Relaxed crystal structures

NaPtGa (Pnma), relaxed in r2SCAN:
{"group": "Pnma", "cell": {"a": 7.499, "b": 4.341, "c": 6.85}, "sites": [["Na", "4c", 0.0053, 0.25, 0.1647], ["Pt", "4c", 0.3411, 0.25, 0.9177], ["Ga", "4c", 0.1781, 0.25, 0.6038]]}

CaIrGa (Pnma), relaxed in PBE:
{"group": "Pnma", "cell": {"a": 7.235, "b": 4.393, "c": 7.422}, "sites": [["Ca", "4c", 0.0072, 0.25, 0.1871], ["Ir", "4c", 0.3112, 0.25, 0.9083], ["Ga", "4c", 0.1731, 0.25, 0.5891]]}

YAuGa (Pnma), relaxed in PBE:
{"group": "Pnma", "cell": {"a": 7.161, "b": 4.511, "c": 7.783}, "sites": [["Y", "4c", 0.0017, 0.25, 0.2143], ["Au", "4c", 0.2865, 0.25, 0.9155], ["Ga", "4c", 0.1973, 0.25, 0.5853]]}

BaPtGa (Pnma), relaxed in PBE:
{"group": "Pnma", "cell": {"a": 7.686, "b": 4.32, "c": 9.658}, "sites": [["Ba", "4c", 0.0253, 0.25, 0.188], ["Pt", "4c", 0.2997, 0.25, 0.9194], ["Ga", "4c", 0.1376, 0.25, 0.5488]]}
